Relaxed structures from a DFT study of one Xe atom in amorphous silicon oxycarbide with 9% C and no H (modelled as Si42C10O64)

They can include metastable forms, forms that only their symmetry keeps from distorting, and reference structures, such as a clean host or a free molecule. Many lattices were held, and may come from another functional. Learned potentials proposed many of the starting structures, and made any amorphous part.

A cell of the film with one added Xe (10 C, 64 O, 42 Si and 1 Xe atoms), relaxed in r2SCAN+rVV10:
117
Lattice="12.1767 0.158 0.2167 0.1586 11.6059 -0.4266 0.2166 -0.4225 12.1184" pbc="T T T"
Si 0.797 10.469 -0.282
Si 2.357 4.063 0.128
O 7.169 9.531 0.184
Si 4.458 6.031 0.275
C 4.885 7.855 0.526
C 3.698 2.808 0.559
Si 3.092 8.605 0.647
Si 11.915 4.844 0.838
Si 5.43 3.303 0.927
O 3.455 0.155 1.025
O 10.729 5.908 1.017
O 6.427 1.992 1.053
C 11.372 3.063 1.133
C 1.674 7.458 1.114
Si 9.425 2.882 1.227
O 0.517 10.106 1.272
C 8.315 4.514 1.391
Si 7.697 9.906 1.641
C 1.27 4.544 1.686
O 7.55 11.47 1.698
Si 3.129 1.551 1.788
O 3.787 5.76 1.823
O 3.138 9.648 1.89
Si 9.525 5.677 2.021
Si 0.554 8.655 1.988
O 9.245 9.69 2.033
O 1.563 1.752 2.19
O 11.274 8.147 2.223
Si 2.209 6.063 2.279
Si 5.725 7.763 2.304
Si 7.269 1.416 2.352
Si 0.502 2.976 2.392
O 5.685 3.896 2.449
O 8.916 7.102 2.406
O 8.758 2.066 2.493
O 6.378 6.321 2.584
O 6.884 8.871 2.571
Si 6.983 4.815 2.723
Si 9.803 8.396 2.788
O 5.227 10.868 2.992
O 3.913 1.584 3.207
Si 4.051 9.763 3.201
O 10.179 4.939 3.326
O 4.623 8.251 3.419
O 0.928 8.862 3.554
O 6.465 1.533 3.771
O 2.01 6.54 3.856
Si 5.063 0.781 4.022
O 12.195 3.107 4.165
O 7.692 4.573 4.175
O 9.784 8.447 4.397
O 3.144 10.336 4.378
Si 9.254 4.637 4.641
Si 1.122 7.696 4.663
O 9.808 3.254 5.279
O 11.89 7.146 5.272
Si 10.296 7.377 5.499
Si 3.457 11.427 5.537
O 4.678 0.604 5.601
Si 11.399 2.999 5.584
O 9.506 5.95 5.551
O 2.128 0.928 5.955
O 1.695 8.451 5.998
Xe 8.536 11.407 5.98
O 11.738 1.606 6.358
O 11.776 4.165 6.655
O 9.947 8.046 6.908
O 3.328 10.485 6.865
O 0.79 10.919 6.942
Si 0.858 0.897 6.966
Si 1.89 9.693 7.055
Si 11.129 4.558 8.101
O 1.314 1.85 8.203
O 9.576 4.041 8.245
O 11.277 6.163 8.21
Si 10.32 7.452 8.353
O 1.842 9.075 8.541
O 2.343 4.367 8.803
O 7.034 3.366 9.125
O 11.02 8.721 9.061
Si 1.313 3.139 9.224
O 4.946 4.944 9.166
O 9.013 6.921 9.157
O 3.347 6.991 9.216
Si 8.647 3.288 9.347
O 11.974 3.871 9.289
O 9.126 1.736 9.458
Si 3.42 5.368 9.541
Si 2.304 8.15 9.767
O 4.64 2.485 9.962
Si 5.692 3.745 9.978
O 9.868 10.962 10.081
O 6.868 7.883 10.228
O 1.134 7.193 10.398
Si 10.558 9.521 10.386
O 3.598 0.167 10.586
Si 8.405 7.432 10.562
Si 9.877 0.958 10.662
O 11.46 1.328 10.662
O 8.849 4.001 10.788
Si 3.543 1.751 10.926
C 1.798 2.486 10.914
O 5.296 9.847 11.014
O 9.486 8.534 11.093
C 2.655 9.23 11.278
O 11.875 9.735 11.26
Si 3.889 10.593 11.264
O 0.502 4.963 11.366
C 3.169 5.226 11.369
Si 6.108 8.543 11.506
Si 0.355 1.49 11.634
Si 1.565 6.184 11.602
O 8.223 6.301 11.712
C 6.046 4.285 11.792
Si 7.894 4.713 11.909
O 0.952 0.045 12.104
O 9.271 1.505 12.067

A cell of the film with one added Xe (10 C, 64 O, 42 Si and 1 Xe atoms), relaxed in r2SCAN+rVV10:
117
Lattice="11.4653 -0.0098 0.0348 -0.0104 11.7536 -0.1837 0.0364 -0.1831 11.8966" pbc="T T T"
Si 0.857 6.266 -0.059
Si 11.255 8.871 -0.095
O 1.063 7.875 -0.024
Si 8.114 8.592 0.124
O 3.34 0.612 0.289
Si 2.54 3.957 0.336
Si 5.296 9.465 0.257
O 0.177 10.328 0.419
O 9.246 5.42 0.531
Si 5.563 3.94 0.6
O 1.116 3.336 0.829
Si 8.703 3.953 0.955
C 9.78 8.254 0.959
O 3.903 9.231 1.104
C 6.9 9.497 1.218
Si 9.974 6.466 1.542
C 3.886 3.929 1.599
C 7.864 1.149 1.674
C 0.261 5.882 1.675
C 7.017 4.074 1.785
Si 3.123 0.206 1.856
O 4.11 6.782 1.939
Si 0.351 10.884 1.912
O 11.153 0.589 2.018
Si 0.155 3.961 2.004
Si 7.477 11.166 2.01
C 9.928 3.238 2.124
O 1.935 10.976 2.145
O 9.063 10.804 2.207
O 4.536 11.413 2.206
Si 9.776 1.369 2.365
Si 3.739 8.29 2.418
O 6.784 6.857 2.49
Si 9.621 9.306 2.522
O 2.829 1.552 2.652
Si 6.953 2.468 2.74
Si 6.853 8.452 2.737
Si 3.884 5.4 2.755
O 2.141 8.115 2.865
Si 3.898 2.687 3.036
O 9.34 6.206 3.032
O 11.128 9.78 2.994
Si 6.725 5.366 3.134
Si 1.22 6.724 3.127
O 5.42 2.117 3.188
O 0.825 3.556 3.45
O 8.374 8.718 3.428
C 5.225 8.955 3.545
O 6.712 11.285 3.485
O 5.209 5.016 3.596
Si 5.152 10.787 3.562
Si 9.426 3.138 3.946
O 9.878 1.551 4.04
C 2.479 5.681 3.977
O 7.801 2.897 4.079
O 0.03 6.785 4.275
O 3.249 3.163 4.476
Si 10.071 6.012 4.482
Si 1.878 4.056 4.575
O 7.412 5.43 4.608
O 10.018 4.388 4.803
O 4.16 11.227 4.772
O 4.585 6.977 5.126
Si 5.477 8.28 5.243
Si 3.073 6.602 5.463
O 9.324 6.74 5.704
O 6.942 7.788 5.715
Si 7.743 6.388 5.865
O 2.145 7.905 5.877
O 1.137 4.115 6.033
Si 4.126 10.653 6.293
O 4.959 9.271 6.392
O 3.379 5.772 6.835
O 2.66 10.3 6.889
O 7.5 5.602 7.24
Si 1.973 8.854 7.216
O 5.007 -0.036 7.274
Xe 11.023 1.024 7.305
Si 0.893 4.456 7.608
O 0.452 9.17 7.685
O 1.25 6.004 8.041
O 10.832 4.544 8.201
Si 2.821 6.371 8.243
O 2.824 7.995 8.363
O 1.914 3.501 8.451
O 10.29 7.292 8.509
O 9.462 10.027 8.605
Si 5.786 0.05 8.66
O 6.618 1.43 8.684
Si 10.65 8.866 8.715
O 4.576 3.077 8.848
Si 7.462 5.344 8.833
O 6.856 10.622 8.776
Si 10.426 5.81 9.21
O 7.014 3.866 9.253
Si 3.23 3.782 9.364
O 3.459 5.422 9.383
O 6.367 6.391 9.415
Si 6.001 2.667 9.534
O 8.885 5.508 9.565
Si 8.246 10.518 9.631
O 4.55 0.207 9.722
O 11.08 8.961 10.251
O 11.357 5.786 10.581
O 8.295 0.159 10.74
O 8.242 9.271 10.658
O 3.024 3.104 10.828
Si 6.08 6.59 10.994
O 5.235 7.979 11.15
Si 4.758 0.467 11.31
C 5.907 2.057 11.374
O 5.435 10.767 11.5
O 8.627 2.757 11.553
O 5.543 5.144 11.571
Si 7.721 1.389 11.722
O 7.491 6.965 11.7
O 2.303 5.321 11.755

A cell of the film with one added Xe (10 C, 64 O, 42 Si and 1 Xe atoms), relaxed in r2SCAN+rVV10:
117
Lattice="11.4653 -0.0098 0.0348 -0.0104 11.7536 -0.1837 0.0364 -0.1831 11.8966" pbc="T T T"
Si 0.858 6.265 -0.062
Si 11.252 8.868 -0.097
O 1.062 7.874 -0.03
Si 8.114 8.59 0.12
O 3.338 0.613 0.29
Si 2.544 3.961 0.335
Si 5.295 9.464 0.253
O 0.18 10.319 0.425
O 9.248 5.416 0.528
Si 5.564 3.938 0.6
O 1.12 3.339 0.827
Si 8.704 3.948 0.953
C 9.778 8.251 0.957
O 3.902 9.23 1.101
C 6.9 9.497 1.215
Si 9.973 6.464 1.538
C 3.887 3.928 1.599
C 7.866 1.147 1.677
C 0.26 5.881 1.672
C 7.018 4.073 1.785
Si 3.123 0.205 1.856
O 4.11 6.781 1.939
Si 0.353 10.879 1.917
O 11.155 0.583 2.023
Si 0.156 3.961 2.001
Si 7.478 11.164 2.009
C 9.93 3.235 2.123
O 1.937 10.973 2.148
O 9.064 10.801 2.205
O 4.537 11.412 2.203
Si 9.78 1.366 2.371
Si 3.738 8.29 2.416
O 6.783 6.856 2.487
Si 9.62 9.303 2.521
O 2.83 1.552 2.652
Si 6.955 2.466 2.741
Si 6.852 8.451 2.733
Si 3.885 5.4 2.755
O 2.14 8.115 2.863
Si 3.899 2.686 3.036
O 9.339 6.205 3.029
O 11.127 9.774 2.997
Si 6.725 5.366 3.132
Si 1.219 6.724 3.124
O 5.421 2.117 3.189
O 0.826 3.556 3.446
O 8.372 8.715 3.425
C 5.225 8.954 3.542
O 6.713 11.282 3.484
O 5.21 5.016 3.596
Si 5.152 10.787 3.559
Si 9.428 3.138 3.945
O 9.884 1.554 4.047
C 2.478 5.681 3.977
O 7.803 2.898 4.078
O 0.029 6.786 4.272
O 3.25 3.164 4.476
Si 10.069 6.013 4.48
Si 1.878 4.056 4.573
O 7.412 5.431 4.607
O 10.019 4.39 4.8
O 4.161 11.229 4.769
O 4.582 6.979 5.123
Si 5.476 8.281 5.242
Si 3.071 6.607 5.461
O 9.323 6.742 5.701
O 6.94 7.787 5.716
Si 7.742 6.388 5.864
O 2.143 7.909 5.875
O 1.132 4.106 6.031
Si 4.125 10.656 6.29
O 4.957 9.273 6.388
O 3.377 5.777 6.834
O 2.658 10.306 6.882
O 7.502 5.6 7.239
Si 1.97 8.861 7.213
O 5.004 -0.033 7.272
Si 0.902 4.467 7.602
O 0.45 9.175 7.684
O 1.251 6.015 8.036
O 10.842 4.539 8.199
Si 2.822 6.382 8.241
O 1.931 3.515 8.436
O 2.825 8.005 8.359
O 10.294 7.292 8.506
O 9.457 10.028 8.597
Si 5.782 0.05 8.659
O 6.617 1.429 8.685
Si 10.647 8.87 8.712
O 4.585 3.088 8.846
Si 7.467 5.342 8.832
O 6.85 10.619 8.772
Si 10.432 5.808 9.205
O 7.023 3.863 9.256
Si 3.24 3.794 9.36
O 3.461 5.435 9.382
O 6.37 6.387 9.414
Si 6.005 2.667 9.535
O 8.892 5.506 9.561
Si 8.241 10.514 9.627
O 4.545 0.21 9.72
Xe 0.312 0.859 9.964
O 11.071 8.96 10.25
O 11.361 5.782 10.577
O 8.277 0.15 10.745
O 8.239 9.264 10.651
O 3.03 3.115 10.823
Si 6.081 6.588 10.992
O 5.236 7.977 11.148
Si 4.756 0.467 11.309
C 5.906 2.056 11.375
O 5.43 10.766 11.496
O 8.626 2.752 11.553
O 5.543 5.141 11.569
Si 7.718 1.385 11.725
O 7.49 6.962 11.7
O 2.307 5.325 11.757

A cell of the film with one added Xe (10 C, 64 O, 42 Si and 1 Xe atoms), relaxed in r2SCAN+rVV10:
117
Lattice="11.4653 -0.0098 0.0348 -0.0104 11.7536 -0.1837 0.0364 -0.1831 11.8966" pbc="T T T"
Si 0.862 6.267 -0.054
Si 11.261 8.861 -0.081
O 1.075 7.873 0.009
Si 8.113 8.583 0.135
O 3.33 0.622 0.284
Si 2.541 3.956 0.334
Si 5.292 9.464 0.254
O 0.164 10.329 0.412
O 9.245 5.435 0.524
Si 5.56 3.943 0.6
O 1.116 3.339 0.824
Si 8.697 3.969 0.945
C 9.781 8.252 0.967
O 3.899 9.226 1.101
C 6.895 9.495 1.216
Si 9.976 6.469 1.543
C 3.885 3.93 1.598
C 7.871 1.159 1.671
C 0.261 5.882 1.677
Si 3.105 0.216 1.849
C 7.015 4.081 1.785
O 4.105 6.781 1.943
Si 0.334 10.893 1.902
O 11.142 0.598 1.988
Si 0.157 3.968 1.999
Si 7.472 11.17 1.989
C 9.926 3.259 2.108
O 1.916 10.987 2.137
O 9.054 10.803 2.198
O 4.507 11.41 2.203
Si 9.782 1.396 2.349
Si 3.736 8.291 2.418
O 6.774 6.861 2.495
Si 9.614 9.309 2.525
O 2.822 1.562 2.65
Si 6.956 2.471 2.738
Si 6.845 8.456 2.737
Si 3.88 5.399 2.757
O 2.14 8.119 2.87
Si 3.898 2.688 3.035
O 9.337 6.211 3.031
O 11.119 9.794 2.994
Si 6.72 5.37 3.135
Si 1.22 6.728 3.127
O 5.422 2.12 3.187
O 0.824 3.558 3.444
O 8.366 8.717 3.425
O 6.685 11.302 3.444
C 5.219 8.96 3.545
O 5.205 5.013 3.598
Si 5.135 10.791 3.553
Si 9.436 3.162 3.931
O 9.929 1.592 4.02
C 2.473 5.681 3.98
O 7.815 2.895 4.073
O 0.028 6.803 4.272
O 3.249 3.165 4.475
Si 10.07 6.027 4.48
Si 1.874 4.053 4.575
O 7.411 5.428 4.608
O 10.025 4.404 4.797
O 4.166 11.234 4.78
O 4.583 6.978 5.119
Si 5.475 8.282 5.242
Si 3.073 6.604 5.462
O 9.321 6.747 5.704
O 6.939 7.785 5.713
Si 7.742 6.388 5.865
O 2.147 7.906 5.879
Xe 8.754 11.255 5.897
O 1.13 4.094 6.034
Si 4.134 10.653 6.299
O 4.96 9.266 6.394
O 3.381 5.769 6.831
O 2.667 10.301 6.893
O 7.504 5.601 7.241
Si 1.978 8.855 7.218
O 5.021 -0.047 7.286
Si 0.895 4.454 7.606
O 0.457 9.17 7.689
O 1.252 6.001 8.033
O 10.836 4.535 8.206
Si 2.823 6.368 8.24
O 1.91 3.49 8.448
O 2.827 7.991 8.364
O 10.29 7.287 8.504
Si 5.797 0.04 8.674
O 6.625 1.423 8.697
Si 10.667 8.856 8.731
O 9.5 10.034 8.675
O 4.575 3.069 8.844
Si 7.465 5.343 8.833
O 6.862 10.614 8.813
O 7.01 3.865 9.249
Si 10.43 5.806 9.21
Si 3.228 3.774 9.36
O 3.456 5.414 9.377
O 6.371 6.391 9.415
Si 5.999 2.665 9.534
O 8.889 5.501 9.566
O 4.552 0.206 9.726
Si 8.257 10.52 9.663
O 11.121 8.912 10.258
O 11.365 5.793 10.582
O 8.246 9.266 10.677
O 8.302 0.164 10.759
O 3.023 3.102 10.825
Si 6.077 6.591 10.992
O 5.233 7.981 11.143
Si 4.753 0.471 11.313
C 5.903 2.061 11.377
O 8.618 2.772 11.545
O 5.428 10.773 11.511
O 5.537 5.145 11.568
Si 7.72 1.401 11.725
O 7.485 6.96 11.706
O 2.307 5.321 11.755

A cell of the film with one added Xe (10 C, 64 O, 42 Si and 1 Xe atoms), relaxed in r2SCAN+rVV10:
117
Lattice="11.4653 -0.0098 0.0348 -0.0104 11.7536 -0.1837 0.0364 -0.1831 11.8966" pbc="T T T"
Si 0.844 6.273 -0.062
Si 11.239 8.872 -0.093
O 1.051 7.88 -0.022
Si 8.105 8.582 0.132
O 3.316 0.562 0.287
Si 2.508 3.966 0.341
Si 5.294 9.462 0.266
O 0.156 10.328 0.425
O 9.245 5.421 0.518
Si 5.544 3.946 0.598
O 1.09 3.344 0.836
Si 8.69 3.955 0.935
C 9.768 8.251 0.964
O 3.896 9.232 1.107
C 6.895 9.491 1.227
Si 9.963 6.467 1.536
C 3.863 3.94 1.583
C 7.869 1.139 1.67
C 0.247 5.889 1.671
C 7.007 4.086 1.762
Si 3.099 0.177 1.856
O 4.097 6.785 1.941
Si 0.333 10.874 1.923
O 11.145 0.582 2.03
Si 0.127 3.973 1.997
Si 7.47 11.162 2.015
C 9.913 3.239 2.106
O 9.053 10.797 2.221
O 1.915 10.951 2.162
O 4.507 11.402 2.232
Si 9.771 1.37 2.367
Si 3.729 8.292 2.422
O 6.772 6.859 2.486
Si 9.607 9.297 2.531
O 2.793 1.546 2.605
Si 6.943 2.467 2.691
Si 6.842 8.45 2.745
Si 3.87 5.4 2.751
O 2.131 8.117 2.868
Si 3.865 2.678 2.979
O 9.326 6.204 3.024
O 11.114 9.766 3.002
O 5.396 2.109 3.093
Si 6.721 5.367 3.126
Si 1.209 6.727 3.124
O 0.775 3.57 3.449
O 8.361 8.711 3.439
O 6.699 11.289 3.486
O 5.202 5.013 3.576
C 5.214 8.952 3.556
Si 5.142 10.785 3.58
Si 9.425 3.148 3.923
O 9.879 1.567 4.043
O 7.804 2.906 4.013
C 2.464 5.679 3.975
O 0.018 6.788 4.27
O 3.198 3.147 4.411
Si 10.057 6.018 4.476
Si 1.847 4.054 4.559
O 7.404 5.443 4.605
O 9.996 4.396 4.797
O 4.171 11.229 4.805
O 4.579 6.957 5.123
Si 5.463 8.266 5.249
Si 3.064 6.594 5.462
O 9.318 6.752 5.697
O 6.931 7.787 5.724
Si 7.741 6.393 5.87
O 2.143 7.9 5.879
O 1.12 4.088 6.026
Xe 5.718 3.003 6.186
Si 4.124 10.637 6.319
O 4.937 9.243 6.404
O 3.365 5.759 6.833
O 2.654 10.291 6.906
Si 1.966 8.842 7.222
O 5.016 -0.076 7.318
O 7.524 5.619 7.256
Si 0.878 4.442 7.598
O 0.443 9.154 7.685
O 1.233 5.989 8.029
O 10.819 4.527 8.197
Si 2.804 6.352 8.242
O 1.893 3.475 8.436
O 2.81 7.974 8.369
O 10.272 7.283 8.514
O 9.465 10.03 8.608
Si 5.779 0.014 8.71
Si 10.642 8.858 8.716
O 6.617 1.389 8.783
Si 7.454 5.333 8.843
O 6.851 10.585 8.805
O 4.54 3.027 8.965
Si 10.415 5.796 9.207
O 6.982 3.861 9.273
Si 3.184 3.756 9.388
O 3.429 5.393 9.38
O 6.361 6.389 9.416
Si 5.99 2.649 9.595
O 8.879 5.481 9.576
Si 8.251 10.504 9.644
O 4.528 0.171 9.751
O 11.074 8.954 10.25
O 11.354 5.782 10.574
O 8.252 9.255 10.666
O 8.297 0.143 10.752
O 2.934 3.082 10.841
Si 6.067 6.59 10.993
O 5.229 7.984 11.149
Si 4.744 0.453 11.332
C 5.892 2.044 11.414
O 8.61 2.749 11.541
O 5.45 10.771 11.53
O 5.517 5.145 11.562
Si 7.718 1.374 11.728
O 7.476 6.957 11.707
O 2.292 5.332 11.757

A cell of the film with one added Xe (10 C, 64 O, 42 Si and 1 Xe atoms), relaxed in r2SCAN+rVV10:
117
Lattice="11.4653 -0.0098 0.0348 -0.0104 11.7536 -0.1837 0.0364 -0.1831 11.8966" pbc="T T T"
Si 0.897 6.276 -0.067
Si 11.295 8.88 -0.102
O 1.104 7.885 -0.031
Si 8.155 8.601 0.117
Si 5.337 9.475 0.249
O 3.381 0.621 0.282
Si 2.58 3.966 0.328
O 0.216 10.338 0.411
O 9.287 5.429 0.524
Si 5.604 3.949 0.592
O 1.156 3.346 0.821
Si 8.743 3.962 0.947
C 9.821 8.263 0.952
O 3.943 9.241 1.097
C 6.941 9.507 1.212
Si 10.015 6.476 1.535
C 3.926 3.938 1.591
C 7.905 1.158 1.667
C 0.301 5.891 1.667
Si 3.164 0.216 1.848
C 7.057 4.083 1.777
O 4.151 6.791 1.932
Si 0.391 10.894 1.905
O 11.194 0.599 2.011
Si 0.195 3.97 1.997
Si 7.517 11.175 2.003
C 9.968 3.246 2.117
O 1.975 10.985 2.136
O 9.104 10.814 2.2
O 4.576 11.422 2.199
Si 9.816 1.377 2.358
Si 3.779 8.3 2.411
O 6.825 6.867 2.483
Si 9.661 9.316 2.515
O 2.869 1.562 2.644
Si 6.993 2.477 2.732
Si 3.925 5.409 2.747
Si 6.894 8.461 2.73
O 2.181 8.125 2.858
Si 3.937 2.696 3.029
O 9.381 6.215 3.025
O 11.169 9.789 2.986
Si 6.766 5.376 3.126
Si 1.261 6.733 3.119
O 5.46 2.127 3.181
O 0.865 3.566 3.443
O 8.414 8.728 3.421
C 5.266 8.964 3.538
O 6.753 11.293 3.478
O 5.25 5.026 3.588
Si 5.192 10.796 3.555
Si 9.465 3.146 3.939
O 9.917 1.559 4.034
C 2.52 5.69 3.969
O 7.84 2.907 4.071
O 0.071 6.793 4.268
O 3.289 3.172 4.47
Si 10.111 6.02 4.475
Si 1.918 4.066 4.569
O 7.453 5.439 4.6
O 10.058 4.396 4.795
O 4.201 11.237 4.765
O 4.625 6.986 5.122
Si 5.518 8.289 5.237
Si 3.113 6.612 5.456
O 9.365 6.749 5.697
O 6.984 7.797 5.707
Si 7.784 6.397 5.858
O 2.185 7.914 5.87
O 1.177 4.124 6.027
Si 4.167 10.663 6.286
O 5.003 9.282 6.384
O 3.418 5.779 6.827
O 2.702 10.309 6.882
O 7.541 5.611 7.233
Si 2.014 8.863 7.209
O 5.048 -0.026 7.267
Xe 10.962 1.087 7.374
Si 0.934 4.466 7.601
O 0.493 9.181 7.678
O 1.291 6.013 8.036
O 10.872 4.555 8.194
Si 2.862 6.38 8.236
O 1.954 3.51 8.444
O 2.866 8.004 8.354
O 10.33 7.303 8.501
O 9.501 10.035 8.598
Si 5.827 0.059 8.653
O 6.66 1.438 8.677
Si 10.69 8.876 8.708
O 4.617 3.084 8.84
Si 7.503 5.354 8.825
O 6.895 10.63 8.77
O 7.054 3.876 9.246
Si 10.466 5.821 9.203
Si 3.271 3.791 9.356
O 3.501 5.431 9.374
O 6.408 6.401 9.408
Si 6.041 2.676 9.526
O 8.926 5.517 9.558
Si 8.285 10.526 9.625
O 4.59 0.217 9.714
O 11.12 8.971 10.243
O 11.396 5.797 10.575
O 8.334 0.167 10.734
O 8.282 9.279 10.651
O 3.064 3.113 10.82
Si 6.121 6.6 10.987
O 5.276 7.989 11.143
Si 4.798 0.477 11.303
C 5.947 2.066 11.366
O 8.667 2.766 11.546
O 5.476 10.778 11.494
O 5.583 5.153 11.563
Si 7.762 1.398 11.716
O 2.343 5.331 11.746
O 7.531 6.974 11.694

A cell of the film with one added Xe (10 C, 64 O, 42 Si and 1 Xe atoms), relaxed in r2SCAN+rVV10:
117
Lattice="11.471 -0.129 0.153 -0.1281 11.8684 0.2918 0.1527 0.2932 11.757" pbc="T T T"
Si 3.906 5.399 0.311
O 7.373 7.136 0.409
O 10.318 5.039 0.452
O 3.349 6.891 0.478
Si 11.133 6.394 0.57
O 10.106 7.545 1.121
Si 3.741 8.253 1.25
O 6.807 0.226 1.411
O 8.41 3.696 1.472
O 0.836 6.338 1.501
O 4.158 4.665 1.748
O 5.287 8.072 1.786
Xe 1.145 2.896 1.94
Si 6.77 7.357 1.906
O 2.544 8.278 2.381
Si 9.699 7.349 2.704
Si 8.255 4.657 2.788
C 6.646 5.704 2.83
Si 1.304 7.226 2.754
O 9.488 5.725 2.911
Si 5.091 4.759 3.095
C 8.033 8.03 3.271
Si 6.829 11.723 3.292
O 8.248 10.911 3.433
C 11.284 7.965 3.598
O 5.618 10.62 3.631
O 0.017 11.427 3.571
O 5.502 3.306 3.685
O 1.785 6.053 3.775
O 8.452 3.582 3.986
Si 0.02 9.874 4.088
O 10.256 1.492 4.223
O 4.26 5.487 4.313
Si 6.851 6.86 4.263
Si 8.379 9.539 4.346
Si 0.07 0.682 4.492
C 7.146 1.103 4.515
O 5.618 7.931 4.51
O 4.21 1.328 4.734
Si 8.8 2.151 4.663
O 1.576 1.225 4.83
Si 5.567 2.226 4.903
Si 2.943 6.198 4.884
Si 5.586 9.539 4.877
O 1.449 9.895 4.959
O 3.019 7.797 5.152
C 9.967 9.463 5.27
Si 10.666 7.694 5.384
O 7.112 5.912 5.563
Si 2.921 1.241 5.732
O 9.675 6.417 5.66
C 7.141 9.819 5.753
O 4.425 9.936 5.941
Si 1.974 8.747 5.976
O 9.129 2.561 6.194
Si 7.178 11.636 6.181
O 2.446 5.593 6.308
O 5.368 2.983 6.417
O 11.111 11.707 6.376
C 0.49 7.839 6.535
Si 8.35 6.112 6.585
O 2.861 2.555 6.699
Si 9.897 10.675 6.663
O 8.647 11.698 6.879
O 3.242 11.977 7.15
Si 1.264 6.265 7.197
O 8.057 7.562 7.247
O 5.966 11.967 7.187
Si 7.057 8.8 7.324
O 11.497 5.097 7.418
O 2.729 8.998 7.413
O 5.51 8.21 7.488
Si 4.308 9.322 7.492
Si 4.169 2.903 7.618
Si 8.989 2.957 7.722
C 8.678 4.832 7.893
O 10.076 9.742 7.965
Si 11.002 8.433 8.134
Si 4.617 11.96 8.094
O 7.753 2.078 8.307
Si 10.297 5.527 8.44
O 10.32 2.591 8.622
O 3.563 4.016 8.67
O 1.835 6.66 8.682
O 10.19 7.126 8.681
O 7.347 9.667 8.692
C 4.835 1.59 8.83
C 4.633 10.376 9.029
O 0.549 9.038 9.111
Si 6.504 2.294 9.318
O 6.314 3.93 9.308
Si 7.582 4.956 9.397
O 7.204 6.513 9.596
O 1.193 3.335 9.709
Si 1.483 7.874 9.722
O 10.77 4.87 9.809
Si 11.064 3.277 9.902
Si 6.234 9.936 9.854
Si 2.725 3.743 10.054
O 2.736 8.731 10.188
Si 3.873 1.086 10.39
Si 3.424 10.157 10.474
O 2.733 11.659 10.495
O 5.853 8.511 10.553
O 8.328 4.508 10.748
O 7.013 1.74 10.773
O 3.179 2.431 10.892
Si 6.512 7.097 10.925
O 0.595 7.214 10.859
O 6.73 10.975 11.026
O 3.007 4.953 11.088
O 10.311 2.895 11.307
O 5.508 5.913 11.377
Si 6.477 0.452 11.616
O 4.87 0.596 11.572
Si 9.427 4.167 11.873
O 3.875 9.856 12.041

A cell of the film with one added Xe (10 C, 64 O, 42 Si and 1 Xe atoms), relaxed in r2SCAN+rVV10:
117
Lattice="11.471 -0.129 0.153 -0.1281 11.8684 0.2918 0.1527 0.2932 11.757" pbc="T T T"
Si 3.91 5.423 0.241
O 7.38 7.166 0.324
O 10.363 5.035 0.39
O 3.363 6.92 0.397
Si 11.162 6.399 0.501
O 10.123 7.542 1.042
Si 3.754 8.283 1.169
O 6.829 0.256 1.328
O 8.419 3.726 1.394
O 0.864 6.346 1.433
O 4.155 4.691 1.68
O 5.3 8.104 1.706
Si 6.783 7.389 1.823
O 2.558 8.306 2.302
Si 9.715 7.371 2.625
Si 8.264 4.687 2.711
C 6.657 5.737 2.747
Si 1.324 7.248 2.678
O 9.499 5.749 2.84
Si 5.102 4.791 3.018
C 8.05 8.06 3.188
Si 6.851 11.755 3.211
O 8.27 10.943 3.353
C 11.301 7.993 3.515
O 0.038 11.461 3.481
O 5.525 3.341 3.608
O 5.639 10.653 3.552
O 1.803 6.084 3.709
O 8.46 3.615 3.91
Si 0.038 9.907 3.998
O 10.298 1.552 4.113
O 4.28 5.52 4.241
Si 6.867 6.892 4.182
Si 8.399 9.57 4.264
Si 0.094 0.724 4.396
C 7.172 1.135 4.435
O 5.636 7.965 4.43
O 4.235 1.363 4.649
Si 8.831 2.185 4.576
O 1.6 1.281 4.713
Si 5.591 2.261 4.825
Si 2.964 6.232 4.812
Si 5.605 9.573 4.798
O 1.465 9.927 4.874
O 3.041 7.832 5.075
C 9.989 9.498 5.185
Si 10.685 7.727 5.303
O 7.13 5.946 5.481
Si 2.938 1.283 5.638
O 9.692 6.453 5.583
C 7.161 9.85 5.673
Si 1.991 8.781 5.895
O 4.444 9.971 5.861
O 9.166 2.585 6.109
Si 7.198 11.668 6.102
O 2.471 5.628 6.238
O 5.385 3.014 6.341
O 11.131 11.753 6.28
Si 8.367 6.143 6.506
C 0.509 7.87 6.454
O 2.877 2.593 6.611
Si 9.923 10.713 6.576
O 3.383 0.148 6.767
O 6.11 0.13 6.813
O 8.669 11.73 6.797
Si 1.283 6.297 7.12
O 0.045 5.257 7.185
O 8.073 7.592 7.172
Si 7.073 8.83 7.245
O 2.743 9.036 7.332
O 5.526 8.242 7.406
Si 4.323 9.353 7.411
Si 4.182 2.934 7.54
Si 9.008 2.984 7.636
C 8.696 4.86 7.812
O 10.104 9.78 7.878
Si 4.628 11.992 8.008
Si 11.019 8.463 8.053
O 7.766 2.106 8.211
Si 10.315 5.554 8.361
O 10.331 2.616 8.547
O 3.575 4.039 8.601
O 1.851 6.691 8.607
O 10.207 7.154 8.598
O 7.362 9.696 8.613
C 4.847 1.619 8.751
C 4.645 10.407 8.946
O 0.561 9.062 9.036
Si 6.523 2.317 9.232
O 6.337 3.953 9.236
Si 7.603 4.981 9.32
O 7.212 6.535 9.518
O 1.207 3.354 9.629
Si 1.496 7.901 9.649
O 10.789 4.895 9.729
Si 11.079 3.3 9.826
Si 6.245 9.959 9.773
Si 2.735 3.765 9.986
O 2.747 8.763 10.111
Si 3.889 1.117 10.316
Si 3.438 10.188 10.394
O 2.75 11.69 10.418
O 5.857 8.532 10.466
O 7.04 1.755 10.681
O 8.356 4.543 10.672
O 3.187 2.455 10.829
Si 6.516 7.119 10.845
O 0.615 7.237 10.788
O 3.006 4.974 11.024
O 6.74 10.992 10.951
O 10.332 2.918 11.235
O 5.514 5.935 11.304
Si 6.498 0.476 11.534
O 4.892 0.627 11.492
Xe 10.48 11.232 11.653
Si 9.448 4.189 11.801
O 3.889 9.886 11.961
